Relaxed structures from a DFT study of the etch step *InF4 + *O + HF(g) + HF(g) → *InF4-F + *O-H + HF(g) (HF splitting its H-F bond over InF4 and O, with a second HF as the proton's relay) on fluorinated bixbyite In2O3(111), with 10.1 F per nm²

They can include metastable forms and reference structures, such as a clean host or a free molecule. Learned potentials proposed many of the starting structures, and made any amorphous part.

A slab (F19HIn48O63), relaxed in r2SCAN+rVV10 with the first 40 atoms held:
131
Lattice="14.3236 0 0 -7.1618 12.4046 0 0 0 25" pbc="T T F"
O -0.072 6.263 6
O 1.769 9.211 6
O -1.705 9.331 6
O 3.417 6.011 6.369
O -3.668 6.436 6.37
O 0.243 12.359 6.369
O 10.505 0.03 6.508
O 8.788 2.981 6.468
O 1.933 3.287 6.508
O 5.347 3.3 6.468
O 7.343 6.12 6.468
O 9.039 9.083 6.508
In -0.003 8.268 6.784
In 6.966 1.944 6.857
In 9.152 5.06 6.857
In 5.36 5.396 6.857
In -1.804 5.543 6.966
In 3.259 8.071 6.965
In -1.463 11.191 6.966
In 10.611 2.016 7.104
In 3.6 2.203 7.105
In 1.517 5.307 7.093
In 7.267 8.181 7.105
In -3.327 8.433 7.094
In 1.802 11.065 7.093
In 0.326 2.225 7.333
In -5.4 11.005 7.333
In 5.066 11.575 7.333
O 1.904 0.682 7.372
O 12.775 1.308 7.37
O 6.798 10.41 7.373
O 5.116 0.781 7.595
O 11.085 4.04 7.595
O 5.277 7.579 7.595
O -0.346 4.232 7.854
O 3.665 9.989 7.854
O -3.326 10.585 7.854
O 1.596 7.308 8.069
O -1.633 7.364 8.07
O 0.03 10.133 8.069
O 7.25 2.199 8.914
O 5.38 5.039 8.949
O 8.79 5.115 8.917
O 10.552 1.841 9.248
O 3.44 2.362 9.201
O 7.445 8.18 9.24
O -3.932 8.239 9.345
O 1.97 11.651 9.323
O 1.913 4.905 9.395
O 0.322 1.998 9.515
O -5.597 11.097 9.469
O 5.323 11.738 9.481
In 2.082 0.786 9.745
In 5.353 1.262 9.72
In 10.491 4.021 9.778
In 5.567 7.113 9.817
In 6.857 10.212 9.811
In 12.597 1.39 9.866
In 7.1 4.063 9.928
In 0.034 4.176 10.046
In -3.558 10.232 9.951
In 3.548 10.383 9.959
In 8.725 1.174 10.121
In 8.898 6.918 10.126
In 1.769 7.012 10.126
In -2.072 7.35 10.129
In 0.257 10.497 10.127
In 3.763 4.277 10.196
O -3.192 12.257 10.441
O 5.157 9.125 10.472
O -1.555 9.442 10.548
O -1.948 3.435 10.601
O -0.26 6.337 10.604
O 6.848 0.109 10.657
O 3.753 6.503 10.747
O 1.839 9.103 10.732
O 10.742 5.899 10.801
O 5.463 3.002 10.923
O 7.086 5.895 10.9
O 8.839 3.278 11.005
O 1.88 0.755 11.834
H 2.446 2.4 11.848
O 12.838 1.054 12.029
O 2.834 3.295 12.035
O 7.206 10.511 11.957
O 3.725 10.903 12.017
O -3.801 10.061 12.089
O 9.034 0.86 12.184
O 0.146 4.114 12.235
O 8.727 7.494 12.209
F 1.77 6.635 12.343
F 5.847 7.572 12.331
F 4.921 4.972 12.356
O -2.054 7.443 12.475
O 0.18 10.608 12.504
In -3.608 12.123 12.629
In -1.626 9.433 12.715
In 5.368 9.652 12.746
In 7.11 0.23 12.846
In -1.661 3.082 12.818
In -0.32 6.216 12.798
In 0.188 0.063 12.863
In 2.021 9.678 12.895
In 4.797 2.964 13.003
In 7.239 5.964 12.989
In 10.471 6.443 12.959
In 3.888 6.655 13.022
In 10.895 0.277 13.098
O 5.162 0.949 13.063
In 8.975 2.977 13.117
In 8.785 9.363 13.112
F 6.81 3.702 13.311
F -2.245 5.072 13.444
O 9.049 5.048 13.549
F 0.227 8.277 13.515
O 3.663 8.612 13.533
O 10.896 2.301 13.609
In 1.471 3.638 13.883
F -5.326 11.349 13.95
F -2.2 10.92 13.999
F 5.564 11.618 13.955
F 1.029 1.509 14.123
F 3.014 5.165 14.148
F 6.98 9.088 14.155
F 2.395 11.375 14.226
F 7.794 1.6 14.314
F -4.163 8.165 14.284
F 5.735 6.202 14.369
F 3.354 2.73 14.541
F 0.53 5.513 14.532
F -0.579 3.206 14.605

A slab (F19HIn48O63), relaxed in r2SCAN+rVV10 with the first 40 atoms held:
131
Lattice="14.3236 0 0 -7.1618 12.4046 0 0 0 25" pbc="T T F"
O -0.072 6.263 6
O 1.769 9.211 6
O -1.705 9.331 6
O 3.417 6.011 6.369
O -3.668 6.436 6.37
O 0.243 12.359 6.369
O 10.505 0.03 6.508
O 8.788 2.981 6.468
O 1.933 3.287 6.508
O 5.347 3.3 6.468
O 7.343 6.12 6.468
O 9.039 9.083 6.508
In -0.003 8.268 6.784
In 6.966 1.944 6.857
In 9.152 5.06 6.857
In 5.36 5.396 6.857
In -1.804 5.543 6.966
In 3.259 8.071 6.965
In -1.463 11.191 6.966
In 10.611 2.016 7.104
In 3.6 2.203 7.105
In 1.517 5.307 7.093
In 7.267 8.181 7.105
In -3.327 8.433 7.094
In 1.802 11.065 7.093
In 0.326 2.225 7.333
In -5.4 11.005 7.333
In 5.066 11.575 7.333
O 1.904 0.682 7.372
O 12.775 1.308 7.37
O 6.798 10.41 7.373
O 5.116 0.781 7.595
O 11.085 4.04 7.595
O 5.277 7.579 7.595
O -0.346 4.232 7.854
O 3.665 9.989 7.854
O -3.326 10.585 7.854
O 1.596 7.308 8.069
O -1.633 7.364 8.07
O 0.03 10.133 8.069
O 7.256 2.203 8.913
O 5.444 5.055 8.933
O 8.818 5.135 8.919
O 10.538 1.849 9.229
O 3.434 2.377 9.196
O 7.458 8.185 9.238
O 1.979 11.622 9.324
O 1.91 4.905 9.376
O -3.926 8.277 9.374
O 0.305 2.007 9.515
O -5.612 11.14 9.48
O 5.309 11.706 9.46
In 5.354 1.238 9.729
In 12.574 1.369 9.783
In 10.503 4.037 9.774
In 5.597 7.113 9.821
In 6.856 10.21 9.804
In 2.055 0.851 9.863
In 7.143 4.068 9.927
In 0.049 4.164 10.047
In -3.594 10.296 9.98
In 3.543 10.355 9.96
In 8.723 1.156 10.088
In 3.805 4.306 10.091
In 8.923 6.942 10.142
In 1.782 6.986 10.132
In -2.06 7.376 10.135
In 0.245 10.465 10.132
O 5.154 9.104 10.464
O -3.248 12.328 10.512
O 6.872 0.075 10.622
O -1.93 3.429 10.564
O -0.258 6.315 10.633
O -1.603 9.464 10.562
O 3.78 6.472 10.733
O 1.815 9.055 10.735
O 10.775 5.917 10.811
O 5.465 3.018 10.871
O 7.139 5.9 10.897
O 8.871 3.28 11.006
O 1.743 0.753 11.944
O 12.683 0.936 11.885
F 2.922 3.536 11.9
O 7.163 10.462 11.954
O 3.679 10.816 12.034
O 9.072 0.86 12.139
O -3.837 10.18 12.143
O 8.759 7.516 12.232
O 0.156 4.029 12.286
F 5.857 7.535 12.318
F 5.078 4.975 12.352
F 1.819 6.423 12.356
O -2.024 7.469 12.537
O 0.13 10.541 12.521
In -1.649 2.971 12.696
In -1.751 9.504 12.734
In 5.338 9.583 12.739
In 0.046 0.023 12.823
In -0.307 6.197 12.813
In -3.664 12.299 12.756
In 7.214 0.172 12.855
O 5.318 0.925 12.939
In 4.875 2.936 12.912
In 1.988 9.587 12.905
In 7.278 5.961 12.991
In 10.505 6.453 12.972
In 3.919 6.562 13.031
In 10.872 0.227 13.063
In 9.032 2.973 13.117
In 8.774 9.404 13.137
F 6.881 3.648 13.308
F -2.2 4.982 13.395
F 0.361 8.184 13.513
O 3.649 8.517 13.524
O 10.954 2.268 13.616
O 9.095 5.049 13.552
F -0.136 1.884 13.936
In 1.532 3.582 13.869
O 3.208 2.106 13.99
F -5.48 11.423 14.016
F 5.501 11.584 13.951
F 3.209 4.944 14.135
F -2.279 10.977 14.074
F 6.966 9.067 14.158
F 2.287 11.358 14.173
F 7.922 1.564 14.322
F -4.126 8.218 14.279
F 5.795 6.203 14.391
F 0.426 5.374 14.533
H 3.217 2.081 14.963
F 1.604 3.08 15.779
